Relaxed surfaces of OsSiLa3SbO2Br (P4/nmm)

Miller indices refer to the conventional cell with roughly a = 4.2 Å, c = 22.1 Å. A slab's termination, or an adsorbate's site, needn't be the most stable one. Unless it was free, the lattice is the bulk crystal's, which may come from another functional.

A (001) slab (2 Br, 6 La, 4 O, 2 Os, 2 Sb and 2 Si atoms), relaxed in r2SCAN+rVV10:
18
Lattice="4.1964 0 0 0 4.1964 0 0 0 35.6746" pbc="T T F"
Br 1.049 1.049 7.738
La 3.147 3.147 9.3
O 3.147 1.049 10.468
O 1.049 3.147 10.468
La 1.049 1.049 11.618
Sb 3.147 3.147 13.77
La 1.049 1.049 15.369
Si 3.147 3.147 16.722
Os 3.147 1.049 17.837
Os 1.049 3.147 17.837
Si 1.049 1.049 18.953
La 3.147 3.147 20.306
Sb 1.049 1.049 21.905
La 3.147 3.147 24.056
O 3.147 1.049 25.207
O 1.049 3.147 25.207
La 1.049 1.049 26.374
Br 3.147 3.147 27.936

A (113) slab (8 Br, 24 La, 16 O, 8 Os, 8 Sb and 8 Si atoms), relaxed in r2SCAN+rVV10:
72
Lattice="5.9347 0 0 2.9673 23.7462 0 0 0 25.8068" pbc="T T F"
Si 2.967 23.16 7.746
Br 5.935 8.787 8.069
La 2.967 0.509 8.307
La 2.967 7.457 8.3
Sb 5.935 2.02 8.378
La 5.935 15.342 8.4
Sb 2.967 17.537 8.47
La 5.935 19.25 8.809
O 1.604 5.888 8.939
O 4.33 5.888 8.939
Os 4.427 21.716 8.87
Os 7.443 21.716 8.87
O 4.583 13.731 8.966
O 7.287 13.731 8.966
Br 2.967 10.611 9.128
La 2.967 4.146 9.727
La 5.935 11.976 9.72
Si 2.967 20.024 9.747
La 5.935 6.265 10.572
La 2.967 14.07 10.587
Si 5.935 22.064 10.665
La 2.967 23.227 11.004
Br 2.967 7.687 11.281
O 1.483 4.587 11.511
O 4.452 4.587 11.511
Sb 5.935 16.155 11.45
Os 4.465 20.429 11.544
Os 7.404 20.429 11.544
Sb 2.967 1.025 11.592
O 4.459 12.448 11.563
O 7.411 12.448 11.563
Br 5.935 9.453 11.861
La 2.967 17.63 11.867
La 5.935 2.977 12.468
La 2.967 10.834 12.456
Si 5.935 18.811 12.463
La 5.935 12.983 13.339
Si 2.967 20.895 13.343
La 2.967 5.126 13.351
Br 5.935 6.506 13.946
La 5.935 22.076 13.94
O 1.476 3.512 14.243
O 4.459 3.512 14.243
Sb 2.967 14.935 14.215
O 1.483 11.372 14.296
O 4.452 11.372 14.296
Os 4.437 19.277 14.263
Os 7.433 19.277 14.263
Sb 2.967 23.551 14.357
Br 2.967 8.273 14.526
La 5.935 16.478 14.803
Si 2.967 17.641 15.142
La 2.967 1.889 15.22
La 5.935 9.695 15.235
La 5.935 3.983 16.087
La 2.967 11.814 16.079
Si 5.935 19.682 16.06
Br 2.967 5.349 16.679
O 1.352 2.228 16.841
O 4.583 2.228 16.841
O 1.604 10.072 16.868
O 4.33 10.072 16.868
Os 4.475 17.989 16.937
Os 7.394 17.989 16.937
La 2.967 20.455 16.998
Sb 5.935 22.169 17.336
La 5.935 0.617 17.407
Sb 5.935 13.939 17.429
La 2.967 8.503 17.507
La 2.967 15.451 17.5
Br 5.935 7.172 17.738
Si 5.935 16.546 18.06

A (101) slab (6 Br, 18 La, 12 O, 6 Os, 6 Sb and 6 Si atoms), relaxed in r2SCAN+rVV10:
54
Lattice="4.1964 0 0 0 22.4108 0 0 0 27.7378" pbc="T T F"
La 1.049 5.428 8.181
O 3.147 6.421 8.298
La 3.147 19.645 8.294
Br 1.049 9.498 8.524
Si 3.147 0.322 8.648
Os 1.049 21.704 8.801
Sb 3.147 3.009 9.125
O 3.147 13.597 9.328
La 1.049 12.606 9.356
Sb 1.049 17.542 9.88
O 1.049 6.382 10.225
La 3.147 7.584 10.287
Si 1.049 20.224 10.627
Os 3.147 21.325 10.786
La 1.049 1.317 10.992
Br 3.147 10.987 11.165
O 1.049 13.728 11.33
La 3.147 14.87 11.365
La 1.049 4.913 12.136
O 3.147 6.072 12.245
La 3.147 18.554 12.438
Br 1.049 8.679 12.692
Os 1.049 21.031 12.84
Si 3.147 22.128 13.041
La 1.049 12.318 13.329
O 3.147 13.526 13.374
Sb 3.147 2.549 13.523
Sb 1.049 16.719 14.215
O 1.049 5.742 14.363
La 3.147 6.95 14.409
Si 1.049 19.55 14.696
Os 3.147 20.648 14.898
Br 3.147 10.589 15.045
La 1.049 0.714 15.3
O 1.049 13.196 15.493
La 3.147 14.355 15.602
La 1.049 4.397 16.373
O 3.147 5.54 16.408
Br 1.049 8.281 16.573
La 3.147 17.951 16.745
Os 1.049 20.353 16.952
Si 3.147 21.455 17.111
La 1.049 11.684 17.451
O 3.147 12.885 17.513
Sb 3.147 1.726 17.857
O 1.049 5.671 18.41
La 3.147 6.662 18.382
Sb 1.049 16.258 18.612
Os 3.147 19.975 18.937
Si 1.049 18.945 19.09
Br 3.147 9.77 19.214
O 1.049 12.847 19.439
La 1.049 22.034 19.444
La 3.147 13.84 19.557

A (103) slab (6 Br, 18 La, 12 O, 6 Os, 6 Sb and 6 Si atoms), relaxed in r2SCAN+rVV10:
54
Lattice="4.1964 0 0 0 25.3599 0 0 0 27.1998" pbc="T T F"
La 3.147 16.082 7.989
Br 1.049 3.991 8.592
Sb 1.049 13.533 8.699
O 1.049 0.588 9.184
O 1.049 8.908 9.233
Os 1.049 17.756 9.283
Si 3.147 18.779 9.471
La 3.147 1.59 9.655
La 3.147 9.844 9.728
La 1.049 23.899 10.342
La 1.049 6.846 10.355
Si 1.049 15.666 10.374
O 3.147 7.85 10.842
Os 3.147 16.636 10.945
Sb 3.147 21.138 10.923
O 3.147 24.925 10.868
La 3.147 13.398 11.376
Br 3.147 4.6 11.467
La 1.049 18.738 12.024
Br 1.049 1.888 12.205
Sb 1.049 10.866 12.381
O 1.049 6.956 12.714
Os 1.049 15.513 12.726
O 1.049 23.935 12.676
La 3.147 7.988 13.312
Si 3.147 16.453 13.326
La 3.147 24.983 13.266
La 1.049 4.905 13.934
Si 1.049 13.435 13.874
La 1.049 21.899 13.888
O 3.147 5.953 14.524
Os 3.147 14.375 14.473
O 3.147 22.931 14.486
Sb 3.147 19.021 14.819
Br 3.147 2.639 14.995
La 3.147 11.149 15.175
Br 1.049 25.287 15.733
La 1.049 16.49 15.824
O 1.049 4.963 16.332
Sb 1.049 8.75 16.277
Os 1.049 13.252 16.255
O 1.049 22.038 16.358
Si 3.147 14.221 16.826
La 3.147 23.042 16.845
La 3.147 5.989 16.858
La 1.049 2.938 17.545
La 1.049 20.044 17.472
Si 1.049 11.108 17.728
Os 3.147 12.132 17.917
O 3.147 3.94 18.016
O 3.147 20.98 17.967
Sb 3.147 16.355 18.501
Br 3.147 0.537 18.608
La 1.049 13.806 19.21

A (112) slab (8 Br, 24 La, 16 O, 8 Os, 8 Sb and 8 Si atoms), relaxed in r2SCAN+rVV10 with the first 30 atoms held:
72
Lattice="5.9347 0 0 0 22.8003 0 0 0 27.4739" pbc="T T F"
La 0 5.55 11.664
La 2.967 16.939 11.661
O 1.484 11.818 11.817
O 4.451 11.818 11.817
Br 2.967 6.969 12.047
Si 0 18.247 12.014
Br 0 8.88 12.562
Si 2.967 20.402 12.595
O 1.484 4.031 12.791
O 4.451 4.031 12.791
La 2.967 10.3 12.945
La 0 21.71 12.947
Sb 2.967 0.456 13.364
La 0 12.545 13.55
Os 1.484 18.939 13.737
Os 4.451 18.939 13.737
La 0 2.531 13.924
Sb 2.967 14.62 14.109
La 2.967 4.777 14.529
La 0 16.167 14.526
O 1.484 11.046 14.682
O 4.451 11.046 14.682
Br 0 6.196 14.912
Si 2.967 17.475 14.879
Br 2.967 8.108 15.427
Si 0 19.63 15.46
O 1.484 3.259 15.656
O 4.451 3.259 15.656
La 0 9.527 15.81
La 2.967 20.938 15.812
Os 1.495 20.493 8.141
Os 4.439 20.493 8.141
La 0 14.279 8.343
Sb 2.967 16.379 8.255
La 0 18.145 8.441
Br 0 7.691 8.889
O 1.347 12.736 9.082
O 4.587 12.736 9.082
Si 2.967 18.98 9.141
La 2.967 6.328 9.172
Br 2.967 9.646 9.666
La 2.967 22.347 9.71
Si 0 21.264 9.765
O 1.598 4.904 10.061
O 4.336 4.904 10.061
La 0 11.098 10.061
Sb 0 1.14 10.281
La 2.967 13.284 10.635
Os 1.479 19.717 10.887
Os 4.455 19.717 10.887
La 2.967 3.285 11.086
Sb 0 15.472 11.284
Sb 0 22.39 16.329
La 2.967 11.738 16.392
Os 1.482 18.132 16.687
Os 4.453 18.132 16.687
La 2.967 1.803 16.795
La 2.967 15.515 17.34
La 0 4.007 17.382
O 1.596 10.151 17.427
O 4.339 10.151 17.427
Sb 0 13.952 17.474
Si 0 16.554 17.498
Br 2.967 5.437 17.82
Si 2.967 19.082 18.178
La 2.967 8.71 18.301
O 1.362 2.374 18.406
O 4.573 2.374 18.406
Br 0 7.368 18.635
La 0 19.963 18.638
La 0 0.931 19.229
Sb 2.967 21.355 19.47

A (111) slab (8 Br, 24 La, 16 O, 8 Os, 8 Sb and 8 Si atoms), relaxed in r2SCAN+rVV10 with the first 29 atoms held:
72
Lattice="5.9347 0 0 2.9673 22.2135 0 0 0 27.7488" pbc="T T F"
Br 5.935 8.937 11.614
Os 4.451 21.024 11.746
Os 7.418 21.024 11.746
Br 2.967 10.899 11.878
La 5.935 12.355 12.074
La 2.967 14.66 12.385
O 1.484 6.119 12.731
O 4.451 6.119 12.731
Sb 5.935 16.79 12.672
La 2.967 18.378 12.886
Si 5.935 19.72 13.067
Si 2.967 21.932 13.365
La 2.967 1.061 13.546
O 4.451 13.32 13.701
O 7.418 13.32 13.701
Sb 5.935 2.648 13.76
La 2.967 4.778 14.047
La 5.935 7.083 14.358
Br 2.967 8.54 14.554
Os 4.451 20.628 14.687
Os 7.418 20.628 14.687
Br 5.935 10.502 14.819
La 2.967 11.959 15.015
La 5.935 14.264 15.326
Sb 2.967 16.394 15.613
O 1.484 5.723 15.672
O 4.451 5.723 15.672
La 5.935 17.982 15.827
Si 2.967 19.324 16.008
O 7.594 14.175 8.261
Br 2.92 9.212 8.426
La 5.916 7.874 8.834
Br 5.849 11.296 8.857
Os 4.451 21.416 8.927
Os 7.423 21.417 8.928
La 2.817 12.682 9.2
La 6.168 15.163 9.588
Sb 2.986 17.378 9.563
La 5.937 19.109 9.579
O 1.345 6.566 9.878
O 4.559 6.564 9.879
Si 2.97 20.05 10.115
La 5.936 1.251 10.207
Si 2.968 0.193 10.438
Sb 2.967 2.92 10.605
O 4.451 13.756 10.657
O 7.405 13.68 10.891
La 5.927 5.106 11.164
La 2.956 7.401 11.329
Si 5.935 21.513 16.319
La 5.935 0.669 16.4
O 4.447 12.91 16.53
Sb 2.966 2.165 16.803
O 7.426 12.927 16.762
La 5.928 4.423 16.995
La 2.959 6.682 17.283
Br 5.887 8.13 17.575
Os 4.45 20.206 17.714
Os 7.418 20.2 17.714
La 5.839 11.439 17.84
Br 2.88 10.174 17.968
La 3.222 13.841 18.23
O 1.597 5.194 18.514
O 4.318 5.188 18.511
La 2.957 17.7 18.707
Si 5.929 18.753 18.734
Sb 5.934 16.165 19.018
Si 2.964 21.38 19.032
O 4.759 12.672 19.201
La 2.964 0.07 19.404
La 2.958 3.873 19.518
Sb 5.932 1.571 20.026

A (213) slab (12 Br, 36 La, 24 O, 12 Os, 12 Sb and 12 Si atoms), relaxed in r2SCAN+rVV10 with the first 48 atoms held:
108
Lattice="9.3835 0 0 -1.8767 22.723 0 0 0 27.4762" pbc="T T F"
Os 7.976 2.209 11.465
O 4.223 9.818 11.456
O 0.469 17.322 11.474
Sb -1.408 20.754 11.565
Br 2.346 12.611 11.711
La 6.099 4.835 11.762
Br 5.161 14.762 12.129
La 1.408 22.538 12.077
Sb -0.469 6.619 12.275
Os 1.408 2.441 12.374
O 7.038 10.051 12.365
O 3.284 17.555 12.383
Si 6.099 1.36 12.651
La 2.346 8.934 12.651
La 7.976 16.418 12.674
Si 8.914 3.755 13.007
La 5.161 11.42 12.984
La 1.408 18.904 13.007
Os 4.223 2.674 13.284
O 0.469 10.283 13.275
O 6.099 17.787 13.293
Sb 4.223 21.219 13.383
Br 7.976 13.076 13.529
La 2.346 5.3 13.581
La 8.914 0.28 13.896
Br 1.408 15.227 13.947
Sb 5.161 7.084 14.093
Os 7.038 2.906 14.193
O 3.284 10.516 14.184
O -0.469 18.02 14.202
Si 2.346 1.825 14.469
La 7.976 9.399 14.469
La 4.223 16.883 14.492
Si 5.161 4.22 14.825
La 1.408 11.885 14.802
La 7.038 19.369 14.825
Os 0.469 3.139 15.102
O 6.099 10.748 15.093
O 2.346 18.252 15.111
Sb 0.469 21.684 15.202
Br 4.223 13.541 15.347
La 7.976 5.765 15.399
La 5.161 0.745 15.714
Br 7.038 15.692 15.766
Sb 1.408 7.549 15.911
Os 3.284 3.371 16.011
O -0.469 10.981 16.002
O 5.161 18.485 16.02
Os 6.186 1.293 7.972
La 4.342 3.488 8.106
O 2.126 9.402 8.119
O 7.532 17.124 8.129
Sb 7.119 5.412 8.522
Br 3.298 13.949 8.469
Os 9.062 1.582 8.9
Si 4.174 0.452 8.991
La 0.619 8.16 9.125
La 6.128 15.798 9.084
Si 7.11 2.897 9.38
La 3.158 10.725 9.41
La -0.635 18.257 9.503
Os 2.26 1.732 9.604
Sb 2.418 20.494 9.556
O 8.11 9.256 9.847
Br 6.115 11.941 9.758
La 0.505 4.221 9.865
O 4.255 16.908 9.851
La 5.209 22.268 9.902
Br -0.464 14.42 10.142
Sb 3.292 6.038 10.235
Os 5.18 2.016 10.564
O 1.394 9.74 10.651
O 7.018 17.258 10.731
Si 0.468 0.822 10.923
La 6.254 8.477 10.884
La 2.505 15.945 10.878
Si 3.268 3.268 11.161
La -0.519 11.003 11.204
La 5.095 18.583 11.286
La 4.271 9.763 16.192
Si 7.928 2.283 16.259
La 0.517 17.306 16.273
La 6.884 12.369 16.592
La 3.149 19.813 16.553
Si 1.413 4.608 16.76
O 2.366 11.085 16.752
O -1.395 18.569 16.827
Os 6.053 3.65 16.972
La 4.227 6.075 17.197
Br 0.456 13.894 17.346
Sb 6.083 22.267 17.276
La 1.35 1.514 17.597
O 5.133 11.425 17.632
O 1.274 19.073 17.62
Os 8.815 3.849 17.74
Br 3.265 16.37 17.728
Si 4.242 2.622 17.974
Sb 6.858 7.864 18.031
La 0.648 10.063 17.972
La 6.228 17.576 18.071
La -0.626 20.155 18.338
Si 7.118 5.275 18.384
La 3.258 12.536 18.4
Br 6.094 14.379 19.017
Sb 4.068 0.452 19.253
La 7.055 2.018 19.252
O 1.868 11.191 19.351
O 7.255 18.912 19.354
